Relaxed structures: amorphous SiO2/HfO2 with an oxide layer of 50% Ho and 50% In

Each slab has the added oxide between SiO2 below and HfO2 above. Learned potentials melted, quenched and relaxed it. DFT then relaxed only its middle, for up to 12 steps.

A slab (Hf24Ho4In4O108Si24), relaxed in r2SCAN:
164
Lattice="10.5 0 0 0 10.5 0 0 0 29" pbc="T T F"
O 5.676 0.878 5.112
O 5.989 3.707 5.245
O 4.788 8.552 5.328
O 7.83 5.786 5.52
O 5.156 6.067 5.875
Si 5.198 10.013 5.931
Si 5.959 2.256 5.995
Si 6.423 5.077 6.021
O -0.001 6.681 5.967
O 2.629 6.923 6.007
Si 4.192 7.309 6.234
O 2.158 2.069 6.389
O 1.403 4.589 6.384
Si 8.938 6.659 6.375
O 8.448 8.192 6.368
O 8.978 0.225 6.603
O 7.445 2.252 6.618
O 3.774 10.405 6.601
Si 1.363 6.176 6.707
O 10.113 2.678 6.91
O 6.44 9.789 6.953
O 4.737 2.256 7.095
Si 1.163 3.161 7.071
Si 3.377 1.341 7.185
Si 8.837 1.728 7.215
Si 8.029 9.513 7.161
O 6.666 4.734 7.615
O 4.245 7.67 7.832
O 8.926 6.031 7.885
O 1.363 6.406 8.335
O 6.693 7.176 8.456
O 1.645 3.34 8.626
Si 7.486 5.762 8.569
O 2.813 1.052 8.682
O 8.643 1.626 8.823
O 8.263 9.516 8.771
Si 5.213 7.354 9.072
Si 2.428 2.371 9.646
Si 8.091 0.409 9.706
O 4.862 5.87 9.778
Si 1.111 6.896 9.814
O 0.093 8.121 9.789
O 7.779 5.289 10.083
O 5.076 8.631 10.051
O 6.539 0.366 10.165
O 3.512 3.444 10.311
O 2.538 7.373 10.449
O 1.479 1.645 10.726
Si 4.587 4.595 10.777
O 0.598 5.715 10.865
In 9.021 8.506 10.91
O 9.043 0.127 10.981
O 5.945 3.694 11.015
Si 5.963 9.581 11.047
O 8.461 2.914 11.267
Si 7.518 4.19 11.26
O 7.131 8.584 11.57
O 2.206 9.645 11.682
Si 2.511 8.089 11.902
Si 1.727 0.652 12.001
O 4.318 5.193 12.291
O 9.344 7.05 12.329
Si 0.243 6.246 12.364
O 5.28 10.159 12.387
In 9.167 1.541 12.62
O 3.012 1.393 12.692
O 3.873 7.797 12.707
O 7.424 4.744 12.79
O 1.379 7.316 12.799
O 0.453 0.641 12.952
Si 4.486 6.434 13.381
O 10.374 5.117 13.471
Ho 6.159 3.065 13.631
O 5.998 6.933 13.712
O 7.443 1.314 13.833
O 1.692 3.389 13.947
In 6.089 9.136 13.947
Si 2.814 2.225 14.032
Ho 8.12 6.499 14.061
O 9.65 2.764 14.45
O 4.186 2.962 14.468
Si 0.285 3.919 14.525
O 8.008 8.705 14.51
O 3.804 6.079 14.782
O 2.508 1.294 15.299
O 10.013 7.35 15.462
O 6.707 3.422 15.658
In 8.212 1.899 15.764
O 5.274 8.893 15.894
O 0.358 4.529 16.009
O 8.089 5.552 16.067
Hf 9.175 9.102 16.111
O 0.182 10.35 16.326
O 7.66 0.025 16.616
Ho 4.018 7.042 16.63
Ho 3.646 3.063 16.666
Hf 2.067 0.155 16.885
Hf 9.876 6.021 16.886
O 2.38 8.512 17.071
O 4.331 0.826 17.235
O 2.973 5.06 17.427
Hf 7.089 4.457 17.488
Hf 5.79 10.098 17.451
O 8.447 2.808 17.674
O 1.977 2.099 17.761
O 8.956 8.027 17.783
O 5.376 3.316 17.904
O 5.739 6.05 17.957
O 8.626 5.512 18.572
O 0.67 6.519 18.558
O 5.013 8.676 18.64
O 1.904 10.255 18.898
Hf 1.751 8.277 18.981
O 6.716 0.905 19.125
Hf 2.159 5.098 19.218
Hf 8.435 1.97 19.456
O 10.204 1.233 19.595
Hf 5.237 2.331 19.603
O 3.236 6.987 19.576
Hf 5.382 7.016 19.614
Hf 9.008 7.22 19.601
Hf 1.633 1.734 19.683
O 0.713 3.8 19.813
O 3.612 1.441 20.048
O 7.097 3.518 19.958
O 3.712 4.052 19.972
O 7.171 7.805 20.041
O 0.024 8.579 20.002
O 1.877 0.173 21.54
O 5.376 0.177 21.54
O 8.869 0.178 21.541
O 1.878 5.423 21.539
O 5.375 5.426 21.538
O 8.869 5.427 21.539
O 1.881 2.897 21.731
O 5.381 2.9 21.736
O 8.881 2.901 21.737
O 1.882 8.148 21.732
O 5.382 8.15 21.737
O 8.88 8.152 21.737
Hf 0.131 4.014 22.023
Hf 3.631 4.015 22.023
Hf 7.13 4.017 22.026
Hf 0.132 9.264 22.024
Hf 3.632 9.264 22.025
Hf 7.13 9.267 22.028
Hf 1.881 1.428 23.123
Hf 5.381 1.429 23.126
Hf 8.88 1.431 23.126
Hf 1.882 6.677 23.122
Hf 5.381 6.677 23.125
Hf 8.88 6.68 23.125
O 0.128 0.135 23.493
O 3.632 0.134 23.496
O 7.126 0.138 23.5
O 0.134 2.576 23.55
O 0.128 5.385 23.491
O 3.631 5.383 23.495
O 7.126 5.387 23.498
O 0.134 7.825 23.549
O 3.629 2.576 23.55
O 7.132 2.579 23.552
O 3.631 7.825 23.55
O 7.132 7.829 23.552

A slab (Hf24Ho4In4O108Si24), relaxed in r2SCAN:
164
Lattice="10.5 0 0 0 10.5 0 0 0 29" pbc="T T F"
O 8.543 4.627 5.344
O 1.223 1.496 5.375
O 0.797 4.043 5.368
O 10.306 6.548 5.366
O 5.775 4.204 5.605
O 3.434 2.932 5.66
O 0.224 9.252 5.704
Si 10.056 5 5.849
Si 1.808 2.898 5.984
Si 1.114 0.074 6.157
Si 7.151 4.893 6.168
O 6.842 6.506 6.2
O 2.092 7.518 6.197
Si 0.482 7.724 6.248
O 2.669 10.062 6.21
O 4.549 8.046 6.506
Si 4.738 3.371 6.562
Si 3.081 8.616 6.844
Si 5.918 7.465 7.137
O 5.706 2.26 7.333
O 0.391 0.531 7.525
O 10.038 4.964 7.48
O 1.788 3.089 7.622
O 7.397 4.171 7.615
O 6.677 8.809 7.619
O 8.363 1.619 7.71
O 4.088 4.281 7.759
O 0.072 7.45 7.824
Si 7.131 2.637 8.1
Si 9.507 0.617 8.332
O 5.611 6.534 8.43
O 2.691 8.867 8.41
O 8.942 9.605 8.437
Si 2.647 4.184 8.494
O 1.87 5.605 8.484
Si 0.286 5.98 8.505
Si 7.537 9.067 8.965
O 6.888 2.51 9.7
O 9.961 1.134 9.797
O 6.978 10.374 9.814
Si 5.632 7.061 9.918
O 3.155 3.937 10.036
O 10.158 5.828 9.964
O 7.096 7.831 10
Si 3.096 8.927 9.967
O 4.296 7.871 10.208
O 3.877 10.29 10.435
Si 6.953 1.231 10.715
O 5.33 5.721 10.815
O 1.808 8.713 10.888
O 10.05 3.417 11.036
Si 3.92 4.804 11.18
Si 9.804 1.829 11.27
Si 9.75 4.999 11.316
O 5.642 1.171 11.692
O 8.26 1.403 11.66
O 8.26 5.29 11.759
O 2.831 5.798 11.839
Si 4.659 10.384 11.855
O 0.443 1.183 12.271
O 4.745 3.936 12.252
O 5.644 9.176 12.353
O 0.225 5.576 12.513
In 1.319 9.817 12.482
Ho 6.475 5.437 12.795
Si 1.758 5.339 13.007
O 3.45 10.43 12.978
O 2.071 3.781 13.265
O 7.35 7.49 13.567
O 10.362 8.783 13.623
O 9.427 2.794 13.714
Si 5.955 8.307 13.706
O 4.896 7.06 13.771
O 6.886 3.694 13.897
In 4.29 3.091 14.039
In 0.87 2.376 14.283
O 1.999 6.22 14.343
Si 8.335 3.574 14.58
O 5.339 1.379 14.808
Ho 9.106 7.088 14.839
O 2.84 1.937 14.941
O 1.329 10.487 14.9
O 5.768 9.345 14.983
Si 10.452 9.626 15.028
Hf 3.698 0.143 15.099
O 8.842 4.984 15.228
In 7.232 0.84 15.332
O 4.456 4.655 15.332
O 9.062 10.402 15.326
Hf 3.691 6.593 15.373
O 3.308 8.621 15.754
O 8.068 2.697 15.977
O 0.488 3.286 16.148
O 10.496 8.445 16.191
O 7.844 8.018 16.299
O 5.356 6.779 16.674
Hf 5.609 8.649 17.113
O 3.756 0.319 17.164
O 7.079 0.013 17.296
O 3.051 5.781 17.284
Hf 9.127 3.932 17.379
Ho 5.219 4.393 17.394
O 0.042 5.498 17.416
Hf 1.696 4.137 17.493
Hf 8.803 9.224 17.549
O 7.364 4.978 17.617
Ho 1.988 9.361 17.55
O 0.02 10.492 17.611
O 3.302 3.091 18.014
O 4.007 8.441 18.375
O 5.679 2.475 18.487
O 8.632 2.35 18.58
O 0.453 3.14 18.677
O 6.749 8.287 18.662
O 9.136 7.704 18.806
Hf 3.836 1.364 18.904
Hf 7.044 1.161 19.041
Hf 7.306 6.431 19.034
O 1.623 7.814 18.979
Hf 10.442 1.284 19.088
Hf 0.141 6.477 19.137
Hf 3.436 6.717 19.078
O 1.955 0.431 19.367
O 5.302 5.627 19.373
O 1.882 5.274 19.543
O 8.794 10.469 19.538
O 5.338 0.142 19.589
O 8.947 5.237 19.601
O 0.107 1.258 21.191
O 3.614 1.255 21.186
O 7.119 1.255 21.186
O 0.117 6.511 21.2
O 3.623 6.51 21.191
O 7.118 6.508 21.195
O 0.115 3.984 21.389
O 3.618 3.982 21.376
O 7.117 3.98 21.385
O 0.113 9.23 21.392
O 3.614 9.23 21.385
O 7.117 9.227 21.387
Hf 1.868 5.1 21.675
Hf 5.368 5.099 21.673
Hf 8.865 5.1 21.681
Hf 1.863 10.347 21.674
Hf 5.366 10.344 21.668
Hf 8.863 10.347 21.675
Hf 0.113 2.512 22.775
Hf 3.616 2.512 22.767
Hf 7.114 2.507 22.772
Hf 0.115 7.763 22.785
Hf 3.616 7.761 22.778
Hf 7.115 7.76 22.781
O 1.863 1.22 23.142
O 5.366 1.216 23.137
O 8.861 1.217 23.148
O 1.874 6.468 23.15
O 1.868 3.66 23.197
O 5.362 3.658 23.198
O 8.863 3.659 23.205
O 5.366 6.466 23.151
O 8.864 6.467 23.157
O 1.865 8.911 23.205
O 5.365 8.909 23.201
O 8.863 8.911 23.209

A slab (Hf24Ho4In4O108Si24), relaxed in r2SCAN:
164
Lattice="10.5 0 0 0 10.5 0 0 0 29" pbc="T T F"
O 5.078 5.465 5.209
O 4.267 8.167 5.156
O 4.216 2.88 5.284
O 3.462 0.288 5.399
O 9.48 2.924 5.596
O 6.843 3.628 5.648
O 1.594 2.156 5.678
Si 5.203 6.975 5.835
O 1.657 8.867 5.795
Si 5.261 3.991 5.909
O 6.788 7.422 5.937
Si 3.259 9.254 5.906
O 10.28 0.239 6.031
Si 3.172 1.799 5.955
O 8.656 5.58 6.118
Si 0.085 1.847 6.227
Si 8.335 3.964 6.223
O 9.494 8.159 6.167
Si 0.212 9.227 6.518
Si 8.275 7.118 6.599
O 4.516 6.729 7.275
O 4.916 3.97 7.521
O 3.715 9.208 7.476
O 3.427 1.845 7.566
O 0.013 2.103 7.829
O 8.313 3.641 7.803
O 0.502 9.185 8.137
O 8.092 7.309 8.219
Si 3.869 7.798 8.274
Si 4.4 2.756 8.495
Si 9.313 2.744 8.697
O 2.362 7.375 8.702
O 5.733 1.923 8.89
O 8.292 1.601 9.207
Si 1.155 8.274 9.296
O 4.724 7.969 9.619
O 10.406 7.226 9.748
Si 8.747 7.314 9.677
O 3.77 3.493 9.78
Si 6.904 1.909 9.973
O 9.947 3.232 10.222
O 8.4 5.849 10.317
O 8.235 8.664 10.386
O 1.841 9.038 10.464
O 6.957 3.469 10.556
O 10.306 0.596 10.689
O 6.736 0.531 10.854
O 5.793 5.983 10.868
Si 7.11 5.039 11.076
Si 5.071 7.434 11.11
Si 3.384 3.135 11.33
Si 7.26 9.56 11.344
O 3.227 1.549 11.367
Si 10.052 1.979 11.421
In 1.712 0.242 11.484
Ho 0.334 5.411 11.453
O 2.151 4.133 11.733
O 6.054 8.567 11.724
O 3.833 7.345 12.139
O 8.74 1.993 12.45
O 4.595 3.43 12.438
O 0.749 2.028 12.516
O 1.261 6.951 12.47
O 7.616 5.087 12.551
O 8.088 9.849 12.711
Si 2.501 7.792 12.994
O 2.224 9.427 13.058
O 10.193 4.618 13.28
Si 8.322 0.746 13.473
In 1.384 3.569 13.811
O 6.896 1.45 13.911
Si 4.671 3.611 14.043
Ho 8.191 3.944 14.151
O 4.708 10.234 14.386
O 5.94 4.439 14.542
O 3.274 4.196 14.617
O 2.786 7.548 14.625
O 9.295 0.442 14.712
Si 5.668 0.911 14.868
In 2.752 10.224 14.908
O 4.719 2.236 15.004
O 1.999 1.877 15.095
O 9.894 3.144 15.531
O 8.055 5.334 15.877
O 1.042 9.947 15.984
Hf 0.149 1.381 16.065
O 0.202 7.052 16.149
O 6.504 0.503 16.181
O 1.61 4.793 16.236
Hf 2.208 6.741 16.339
Ho 5.949 5.657 16.37
In 9.982 5.076 16.524
Ho 9.65 8.905 16.491
Hf 2.94 3.119 16.658
O 4.628 4.08 17.151
O 4.108 6.718 17.168
O 7.488 8.752 17.272
O 4.793 9.315 17.253
Si 6.297 9.889 17.338
O 9.497 0.612 17.551
O 1.444 1.953 17.581
O 3.944 1.577 18.04
O 2.057 7.918 18.157
O 2.471 4.329 18.538
O 9.706 4.529 18.538
O 6.378 5.399 18.483
O 9.738 8.113 18.498
O 6.559 0.217 18.724
Hf 4.129 8.098 18.74
Hf 4.475 4.564 19.138
O 5.939 8.024 19.346
Hf 2.27 1.224 19.359
Hf 7.841 8.165 19.442
Hf 9.661 1.041 19.47
Hf 7.797 4.492 19.527
Hf 5.25 1.358 19.608
O 6.041 3.184 19.619
O 0.848 10.282 19.591
Hf 0.908 4.446 19.73
Hf 0.818 8.162 19.667
O 3.698 10.101 19.924
O 0.699 2.43 19.973
O 3.86 6.31 19.982
O 3.595 2.727 20.148
O 8.629 2.692 20.06
O 8.402 6.343 20.097
O 8.721 9.873 20.122
O 0.686 6.317 20.22
O 2.144 1.093 21.672
O 7.394 1.09 21.672
O 2.144 4.591 21.674
O 7.391 4.592 21.674
O 2.143 8.092 21.671
O 7.394 8.088 21.671
O 4.671 1.093 21.873
O 9.924 1.089 21.872
O 4.671 4.595 21.872
O 9.921 4.587 21.873
O 4.672 8.093 21.87
O 9.922 8.09 21.869
Hf 3.561 2.843 22.157
Hf 8.81 2.838 22.158
Hf 3.56 6.344 22.157
Hf 8.811 6.339 22.156
Hf 3.561 9.841 22.157
Hf 8.812 9.84 22.157
Hf 0.9 1.088 23.259
Hf 6.146 1.091 23.259
Hf 0.897 4.587 23.259
Hf 6.146 4.592 23.26
Hf 0.896 8.088 23.258
Hf 6.149 8.091 23.258
O 2.195 2.839 23.63
O 7.441 2.84 23.628
O 2.195 6.342 23.63
O 7.445 6.343 23.631
O 2.195 9.84 23.63
O 7.444 9.843 23.628
O 5.001 2.844 23.685
O 10.254 2.837 23.684
O 5.004 6.345 23.684
O 10.254 6.338 23.681
O 5.003 9.841 23.683
O 10.254 9.838 23.683

A slab (Hf24Ho4In4O108Si24), relaxed in r2SCAN:
164
Lattice="10.5 0 0 0 10.5 0 0 0 29" pbc="T T F"
O 6.141 0.869 5.135
O 5.346 5.989 5.313
O 4.824 8.987 5.256
O 8.602 1.873 5.422
O 6.362 3.542 5.362
O 3.577 0.885 5.755
Si 7.016 2.098 5.762
Si 4.957 0.007 5.863
O 0.947 1.643 5.896
O 10.083 3.88 5.885
O 9.335 6.486 5.946
Si 5.143 7.518 5.923
O 1.465 5.712 5.989
Si 9.977 2.309 6.231
Si 5.979 4.816 6.292
Si 10.425 5.354 6.441
O 6.708 7.78 6.403
O 1.809 9.721 6.548
Si 2.174 0.802 6.576
Si 7.979 6.825 6.822
O 3.753 7.246 6.786
O 7.331 5.355 7.011
Si 2.366 6.455 7.14
O 6.782 2.084 7.375
O 5.356 10.391 7.461
O 5.014 4.557 7.572
O 1.222 7.476 7.686
O 9.706 1.882 7.777
Si 1.21 9.049 7.895
O 10.347 5.186 8.057
O 8.545 7.534 8.141
Si 6.513 0.741 8.232
O 2.41 1.189 8.172
O 10.334 9.829 8.171
O 2.702 5.34 8.267
O 7.905 10.429 8.25
Si 9.359 0.531 8.612
Si 4.13 4.897 8.888
Si 9.531 6.357 8.998
O 1.957 9.494 9.293
Si 1.608 0.585 9.518
O 5.997 1.116 9.688
O 3.699 3.54 9.686
O 10.489 0.901 9.878
O 4.816 5.931 9.906
O 0.134 7.067 9.952
O 8.515 5.634 10.051
O 2.54 1.199 10.699
Si 3.319 2.631 10.925
Si 6.182 1.583 11.221
O 7.407 2.671 11.252
Si 5.111 6.406 11.461
O 6.684 6.883 11.518
Si 8.097 6.108 11.569
Si 0.329 6.869 11.558
O 4.684 2.162 11.665
O 4.115 7.661 11.811
O 0.85 5.371 11.923
O 10.013 3.127 12.043
O 2.308 3.2 12.082
O 1.423 7.922 12.07
O 6.55 0.406 12.206
O 9.309 7.051 12.151
Si 8.416 3.231 12.413
O 4.912 5.214 12.5
Si 0.867 3.888 12.567
O 8.06 4.815 12.555
Si 2.874 7.879 12.855
Ho 3.134 1.044 13.539
O 2.948 9.347 13.603
O 8.134 2.424 13.799
O 2.821 6.71 13.95
Hf 6.887 0.779 14.168
O 0.955 3.792 14.167
O 5.016 1.451 14.284
In 4.976 5.581 14.52
O 1.236 0.677 14.565
O 7.635 9.581 14.592
O 0.124 8.088 15.35
O 6.375 4.247 15.37
O 5.694 7.396 15.382
Hf 1.588 9.356 15.4
O 3.476 4.586 15.632
Hf 1.096 2.516 15.8
O 3.019 1.726 15.864
Ho 1.922 6.009 15.856
Ho 8.495 8.333 15.915
O 6.772 1.451 16.145
O 9.878 1.712 16.145
In 4.824 2.88 16.055
Ho 8.164 3.096 16.107
O 3.165 8.15 16.194
Si 4.78 8.108 16.52
O 0.341 4.574 16.639
O 5.253 9.553 17.101
O 1.292 10.004 17.257
O 8.335 9.697 17.633
O 5.225 4.17 17.833
O 8.318 7.006 17.82
O 1.363 2.135 17.875
O 8.214 4.481 17.89
O 1.134 6.875 17.867
O 5.02 7.099 17.851
In 2.983 0.635 17.977
O 4.82 1.619 17.998
Hf 6.612 0.502 18.086
In 10.068 0.595 18.095
O 8.236 1.845 18.083
Hf 9.998 5.674 18.185
Hf 6.512 5.562 18.367
O 3.122 9.383 19.149
Hf 1.431 8.139 19.42
Hf 8.383 8.378 19.437
O 10.199 9.358 19.428
Hf 4.774 3.084 19.522
O 3.073 4.181 19.502
O 10.21 4.225 19.52
O 6.539 9.437 19.49
Hf 1.47 3.115 19.629
Hf 8.339 3.095 19.603
Hf 4.773 8.248 19.557
O 6.574 1.661 19.929
O 6.594 4.258 19.91
O 6.573 6.914 19.943
O 10.001 6.894 19.93
O 3.046 1.656 19.98
O 10.062 1.709 19.985
O 3.104 7.054 20.037
O 1.329 2.82 21.628
O 4.823 2.823 21.627
O 8.331 2.82 21.625
O 1.328 8.069 21.623
O 4.823 8.072 21.623
O 8.331 8.07 21.621
O 1.332 0.293 21.818
O 4.831 0.297 21.817
O 8.332 0.295 21.819
O 1.333 5.542 21.819
O 4.83 5.546 21.818
O 8.333 5.544 21.813
Hf 3.081 1.414 22.111
Hf 6.582 1.412 22.109
Hf 10.083 1.411 22.111
Hf 3.081 6.663 22.11
Hf 6.583 6.662 22.105
Hf 10.083 6.661 22.106
Hf 1.332 4.076 23.212
Hf 4.831 4.079 23.21
Hf 8.333 4.078 23.206
Hf 1.331 9.325 23.208
Hf 4.83 9.328 23.207
Hf 8.332 9.324 23.206
O 3.08 2.787 23.583
O 6.58 2.787 23.577
O 10.082 2.784 23.581
O 3.084 5.229 23.639
O 6.584 5.227 23.633
O 10.08 5.227 23.635
O 3.079 8.036 23.579
O 6.581 8.036 23.573
O 10.081 8.033 23.576
O 3.082 10.478 23.637
O 6.581 10.476 23.636
O 10.082 10.474 23.638

A slab (Hf24Ho4In4O108Si24), relaxed in r2SCAN:
164
Lattice="10.5 0 0 0 10.5 0 0 0 29" pbc="T T F"
O 1.266 4.502 5.171
O 9.204 5.132 5.348
O 0.423 7.21 5.279
O 2.024 1.841 5.496
O 6.231 4.824 5.536
O 7.524 7.031 5.604
O 1.295 9.807 5.564
Si 0.225 5.643 5.735
O 9.134 9.117 5.719
O 6.347 9.361 5.686
O 3.734 3.728 5.88
Si 7.704 5.474 5.942
Si 2.143 3.384 6
Si 0.193 8.676 6.004
O 3.873 10.435 6.088
Si 2.305 0.413 6.23
Si 7.675 8.526 6.166
Si 4.957 4.532 6.564
Si 5.14 9.681 6.761
O 4.251 5.845 7.202
O 0.579 5.734 7.329
O 1.551 3.405 7.542
O 7.866 5.01 7.491
O 4.654 8.32 7.5
O 0.396 8.59 7.596
O 2.048 0.667 7.813
O 5.615 3.677 7.781
O 7.579 8.41 7.791
O 5.914 10.472 7.963
O 7.849 2.363 8.23
Si 7.139 3.821 8.31
Si 4.088 7.032 8.29
Si 1.022 4.642 8.454
O 2.556 7.418 8.64
Si 7.001 9.549 8.786
Si 1.189 8.236 8.944
O 10.262 1.393 9.016
Si 1.219 0.693 9.189
O 8.209 10.448 9.241
Si 8.68 1.477 9.35
O 2.356 4.906 9.347
O 10.347 4.645 9.597
O 4.745 6.704 9.731
O 1.287 9.655 9.741
O 0.295 7.289 9.844
O 6.948 4.29 9.879
O 6.486 8.603 9.99
O 2.024 1.608 10.224
Si 10.176 6.001 10.541
O 8.588 6.242 10.583
Ho 3.83 4.64 10.773
Si 5.691 7.506 10.839
O 8.251 1.911 10.852
Si 7.521 5.173 11.159
O 4.011 0.204 11.37
Si 2.929 1.427 11.54
O 6.24 6.155 11.555
O 3.745 2.775 11.77
O 6.619 0.059 11.889
O 0.281 6.002 12.039
O 4.998 8.38 11.991
O 9.343 10.394 12.014
Si 8.048 0.836 12.084
O 2.921 5.619 12.323
Si 5.154 9.992 12.272
O 8.058 4.426 12.43
O 1.921 0.963 12.781
Si 1.519 5.714 13.083
In 0.2 9.894 13.375
O 7.907 1.574 13.523
O 0.972 4.393 13.833
O 4.821 10.172 13.848
O 1.713 6.872 14.249
O 9.745 8.207 14.2
In 3.145 0.868 14.44
Ho 8.997 4.682 14.376
O 1.809 9.496 14.667
O 3.521 2.866 14.937
Si 8.538 1.521 15.024
In 5.143 4.072 15.113
O 9.574 0.239 15.163
O 9.43 2.822 15.248
O 6.952 4.792 15.241
Si 1.824 8.018 15.388
O 7.232 8.754 15.646
Ho 1.741 4.084 15.806
Hf 9.114 8.837 15.888
Ho 5.199 9.19 15.881
O 3.629 5.25 15.954
O 7.298 1.297 16.081
O 10.401 5.35 16.071
O 3.92 0.414 16.229
O 3.273 7.881 16.194
O 0.675 7.909 16.58
O 1.523 2.624 17.626
Hf 3.784 6.357 17.583
O 5.517 7.611 17.669
O 8.728 7.558 17.677
Hf 10.435 6.24 17.776
O 9.047 10.179 17.845
O 5.436 5.076 17.912
O 1.9 5.408 17.915
O 5.583 10.277 17.947
Hf 7.331 0.947 18.045
O 8.687 5.051 17.999
O 1.704 10.347 18.02
In 3.504 0.966 18.073
O 8.972 2.227 18.089
Hf 7.1 6.324 18.237
Hf 0.173 1.204 18.38
O 6.742 2.539 19.132
O 3.684 2.68 19.147
O 3.456 7.852 19.134
Hf 8.879 3.71 19.443
Hf 1.859 3.873 19.355
O 0.214 7.813 19.352
Hf 5.34 8.919 19.398
Hf 8.908 8.88 19.437
Hf 5.284 3.856 19.504
Hf 1.835 8.989 19.477
O 0.065 5.051 19.748
O 7.112 7.749 19.68
O 0.252 2.558 19.845
O 7.1 5.047 19.936
O 3.591 5.083 19.913
O 3.679 10.278 19.921
O 7.268 10.298 19.875
O 0.041 10.329 19.965
O 1.875 3.913 21.553
O 5.379 3.904 21.556
O 8.875 3.908 21.553
O 1.87 9.159 21.552
O 5.377 9.155 21.558
O 8.867 9.158 21.556
O 1.873 6.435 21.738
O 5.372 6.429 21.746
O 8.871 6.433 21.743
O 1.876 1.183 21.754
O 5.376 1.18 21.761
O 8.873 1.183 21.757
Hf 0.122 0.069 22.042
Hf 3.623 0.069 22.048
Hf 7.124 0.066 22.049
Hf 0.122 5.318 22.031
Hf 3.621 5.316 22.036
Hf 7.123 5.314 22.036
Hf 1.876 2.655 23.139
Hf 5.377 2.651 23.143
Hf 8.877 2.654 23.141
Hf 1.872 7.899 23.132
Hf 5.374 7.896 23.136
Hf 8.872 7.897 23.135
O 0.124 3.943 23.504
O 3.623 3.942 23.508
O 7.127 3.941 23.511
O 0.118 9.188 23.507
O 3.618 9.187 23.511
O 7.121 9.185 23.516
O 0.127 1.503 23.57
O 3.625 1.502 23.575
O 7.127 1.5 23.577
O 0.123 6.747 23.558
O 3.62 6.747 23.562
O 7.122 6.745 23.563

A slab (Hf24Ho4In4O108Si24), relaxed in r2SCAN:
164
Lattice="10.5 0 0 0 10.5 0 0 0 29" pbc="T T F"
O 4.432 2.27 5.128
O 1.666 3.479 5.245
O 6.175 0.134 5.413
O 7.003 2.709 5.546
O 9.395 3.806 5.472
O 8.606 9.774 5.797
Si 5.783 1.675 5.855
Si 3.135 2.977 5.861
O 7.207 5.324 6.088
O 6.801 7.912 6.07
O 0.163 8.031 6.12
Si 0.353 3.848 6.196
Si 7.929 3.869 6.198
Si 7.053 9.508 6.239
O 0.58 0.2 6.353
O 3.737 4.37 6.426
Si 10.016 9.482 6.536
O 2.503 6.864 6.572
O 0.433 5.36 6.813
O 2.725 1.775 6.866
Si 6.63 6.561 6.975
Si 0.928 6.899 7.026
Si 3.577 5.791 7.172
O 0.365 2.667 7.343
O 5.041 6.431 7.263
Si 1.262 1.297 7.356
O 5.627 1.62 7.489
O 8.175 3.65 7.785
O 6.676 9.743 7.812
O 9.646 9.429 8.104
O 7.392 6.573 8.419
Si 6.426 0.661 8.547
O 2.892 5.455 8.603
O 0.65 7.372 8.581
O 1.536 0.612 8.785
O 7.923 1.244 8.81
Si 8.27 2.797 9.128
Si 10.325 8.56 9.307
O 3.876 2.929 9.488
O 5.386 0.632 9.777
O 9.713 3.121 9.809
Si 3.664 4.539 9.784
Si 7.972 6.829 9.899
O 5.063 5.338 10.051
O 9.018 8.03 10.104
O 7.17 3.208 10.283
O 8.787 5.49 10.277
O 0.835 9.285 10.33
Si 1.355 0.346 10.408
Si 4.2 1.58 10.402
O 2.916 0.675 10.817
Si 9.729 4.35 10.873
O 6.772 7.049 10.959
O 3.017 4.566 11.235
O 0.355 1.048 11.449
O 0.587 4.91 11.394
Si 5.637 5.992 11.42
O 4.81 2.108 11.796
Si 7.321 3.578 11.854
O 8.924 3.762 12.191
O 6.382 4.798 12.267
Si 1.88 4.721 12.356
O 4.606 6.672 12.427
O 7.16 2.308 12.846
Ho 9.396 1.321 13.066
Si 5.62 1.684 13.136
O 2.048 6.179 13.073
O 5.953 0.179 13.421
O 1.889 3.514 13.378
Si 3.452 6.862 13.566
O 3.197 8.453 13.675
O 4.89 2.603 14.255
O 8.595 10.404 14.431
Ho 2.634 1.927 14.662
O 10.266 2.101 14.861
O 3.799 5.914 14.878
O 1.571 10.345 14.867
Si 2.966 9.436 14.994
O 4.019 0.162 15.151
O 7.294 4.938 15.233
In 5.252 4.382 15.39
In 8.833 3.505 15.547
O 10.287 5.158 15.48
Ho 6.442 10.355 15.473
Ho 8.683 6.811 15.589
In 10.127 10.361 15.834
In 1.814 5.22 15.943
O 3.195 3.488 16.038
O 7.121 8.287 16.035
O 7.237 2.045 16.137
O 10.274 8.246 16.093
O 3.184 8.328 16.118
O 9.549 0.995 17.59
O 5.283 4.111 17.551
O 8.802 3.673 17.748
O 8.678 6.545 17.732
O 1.787 6.596 17.676
O 5.3 9.398 17.7
O 1.821 1.522 17.817
O 1.583 4.031 17.835
O 5.116 1.585 17.863
O 5.211 6.823 17.879
Hf 6.832 2.778 17.982
Hf 3.536 8.134 18.043
O 8.745 9.084 18.025
O 1.697 9.216 17.961
Hf 3.455 2.84 18.083
Hf 0.04 8.079 18.138
Hf 6.92 8.108 18.097
Hf 0.075 2.705 18.274
Hf 5.243 0.181 19.347
Hf 5.252 5.476 19.334
Hf 1.786 0.139 19.388
Hf 8.814 0.064 19.377
Hf 8.714 5.326 19.354
Hf 1.716 5.426 19.389
O 3.527 4.296 19.469
O 6.957 4.288 19.457
O 7.151 1.57 19.602
O 3.561 9.55 19.568
O 6.946 9.556 19.62
O 10.439 4.24 19.674
O 0.026 9.514 19.717
O 3.468 1.589 19.825
O 0.021 6.764 19.752
O 3.417 6.811 19.785
O 7.023 6.793 19.797
O 0.029 1.555 19.88
O 1.756 0.423 21.477
O 5.258 0.427 21.477
O 8.764 0.423 21.478
O 1.755 5.673 21.478
O 5.254 5.676 21.476
O 8.764 5.674 21.478
O 1.756 2.951 21.673
O 5.253 2.954 21.67
O 8.753 2.952 21.675
O 1.752 8.201 21.677
O 5.252 8.203 21.673
O 8.75 8.2 21.676
Hf 0.004 1.838 21.961
Hf 3.504 1.84 21.96
Hf 7.002 1.842 21.962
Hf 0.002 7.088 21.963
Hf 3.501 7.091 21.962
Hf 7 7.09 21.963
Hf 1.755 4.425 23.062
Hf 5.253 4.426 23.061
Hf 8.756 4.425 23.062
Hf 1.753 9.676 23.063
Hf 5.253 9.676 23.062
Hf 8.753 9.675 23.062
O 0.005 0.469 23.435
O 3.503 0.471 23.433
O 7.005 0.47 23.432
O 0.006 5.72 23.437
O 3.503 5.721 23.435
O 7.004 5.719 23.432
O 0.005 3.279 23.485
O 3.505 3.279 23.487
O 7.001 3.28 23.486
O 0.001 8.528 23.487
O 3.504 8.53 23.488
O 6.999 8.529 23.49
